Relaxed crystal structures

K2Ge2O5 (Cc), relaxed in HSE06:
{"group": "Cc", "cell": {"a": 17.203, "b": 11.646, "c": 10.379, "beta": 116.79}, "sites": [["K", "4a", 0, 0.0149, 0], ["K", "4a", 0.0317, 0.2266, 0.765], ["K", "4a", 0.0695, 0.4685, 0.9303], ["K", "4a", 0.168, 0.2204, 0.6005], ["K", "4a", 0.3232, 0.2292, 0.0026], ["K", "4a", 0.3708, 0.2414, 0.4071], ["Ge", "4a", 0.1107, 0.272, 0.2114], ["Ge", "4a", 0.2077, 0.026, 0.3497], ["Ge", "4a", 0.2275, 0.4781, 0.8001], ["Ge", "4a", 0.3367, 0.0164, 0.6991], ["Ge", "4a", 0.3495, 0.4818, 0.6425], ["Ge", "4a", 0.4556, 0.252, 0.8057], ["O", "4a", 0.0463, 0.236, 0.0384], ["O", "4a", 0.0554, 0.3045, 0.3174], ["O", "4a", 0.1228, 0.0564, 0.7435], ["O", "4a", 0.1736, 0.3685, 0.8308], ["O", "4a", 0.1639, 0.402, 0.2107], ["O", "4a", 0.1963, 0.1781, 0.3248], ["O", "4a", 0.2372, 0.0079, 0.537], ["O", "4a", 0.2635, 0.4256, 0.6736], ["O", "4a", 0.305, 0.0139, 0.8407], ["O", "4a", 0.3189, 0.4696, 0.4543], ["O", "4a", 0.3692, 0.1605, 0.6923], ["O", "4a", 0.3851, 0.3881, 0.2161], ["O", "4a", 0.4105, 0.0887, 0.2292], ["O", "4a", 0.4353, 0.3788, 0.7013], ["O", "4a", 0.4697, 0.2745, 0.9753]]}

K2Ge2O5 (C2/c), relaxed in HSE06:
{"group": "C2/c", "cell": {"a": 12.95, "b": 13.046, "c": 7.657, "beta": 107.07}, "sites": [["K", "8f", 0.1479, 0.0556, 0.184], ["K", "8f", 0.1613, 0.3677, 0.3603], ["Ge", "8f", 0.0631, 0.2076, 0.611], ["Ge", "8f", 0.1074, 0.3757, 0.9023], ["O", "4e", 0, 0.5533, 0.25], ["O", "4e", 0, 0.8643, 0.25], ["O", "8f", 0.0422, 0.2901, 0.0208], ["O", "8f", 0.1199, 0.1335, 0.4854], ["O", "8f", 0.1563, 0.295, 0.7543], ["O", "8f", 0.2035, 0.4496, 0.0402]]}

NaCa2GeO4F (P1), relaxed in HSE06:
{"group": "P1", "cell": {"a": 5.491, "b": 7.287, "c": 12.657, "alpha": 89.97, "beta": 89.77, "gamma": 89.94}, "sites": [["Na", "1a", 0, 0, 0], ["Na", "1a", -0.0021, 0.7636, 0.243], ["Na", "1a", 0.5038, 0.4969, 0.8364], ["Na", "1a", 0.5409, -0.0013, 0.3238], ["Ca", "1a", 0.0421, 0.254, 0.7588], ["Ca", "1a", 0.0367, 0.505, 0.4909], ["Ca", "1a", 0.0384, 0.9836, 0.484], ["Ca", "1a", 0.4991, 0.0111, 0.8413], ["Ca", "1a", 0.4948, 0.7494, 0.5762], ["Ca", "1a", 0.5418, 0.2452, 0.0728], ["Ca", "1a", 0.5419, 0.5244, 0.3278], ["Ca", "1a", 0.9983, 0.4916, 0.9932], ["Ge", "1a", 0.0608, 0.2556, 0.248], ["Ge", "1a", 0.473, 0.7458, 0.0807], ["Ge", "1a", 0.5589, 0.2435, 0.5818], ["Ge", "1a", 0.9748, 0.7536, 0.7474], ["O", "1a", 0.0589, 0.5533, 0.8131], ["O", "1a", 0.0793, 0.7434, 0.6152], ["O", "1a", 0.0874, 0.9506, 0.8084], ["O", "1a", 0.154, 0.7352, 0.0751], ["O", "1a", 0.383, 0.2735, 0.2405], ["O", "1a", 0.4574, 0.2459, 0.7127], ["O", "1a", 0.4561, 0.0476, 0.5162], ["O", "1a", 0.4626, 0.4423, 0.5145], ["O", "1a", 0.5666, 0.9458, 0.0135], ["O", "1a", 0.5695, 0.751, 0.2116], ["O", "1a", 0.587, 0.5488, 0.0157], ["O", "1a", 0.6533, 0.769, 0.742], ["O", "1a", 0.8853, 0.244, 0.5825], ["O", "1a", 0.9503, 0.2584, 0.1183], ["O", "1a", 0.9525, 0.4458, 0.3205], ["O", "1a", 0.9789, 0.0579, 0.3169], ["F", "1a", 0.2679, 0.2528, 0.9273], ["F", "1a", 0.2691, 0.7369, 0.4117], ["F", "1a", 0.7693, 0.2442, 0.8984], ["F", "1a", 0.7696, 0.7406, 0.441]]}

NaCa2GeO4F (Pnma), relaxed in HSE06:
{"group": "Pnma", "cell": {"a": 5.433, "b": 7.341, "c": 12.547}, "sites": [["Na", "4c", 0.2621, 0.25, 0.914], ["Ca", "8d", 0.2744, 0.9837, 0.1675], ["Ge", "4c", 0.7962, 0.25, 0.0886], ["O", "4c", 0.1224, 0.25, 0.0918], ["O", "4c", 0.7022, 0.25, 0.9552], ["O", "8d", 0.6923, 0.0544, 0.1551], ["F", "4c", -0.0025, 0.25, 0.7646]]}
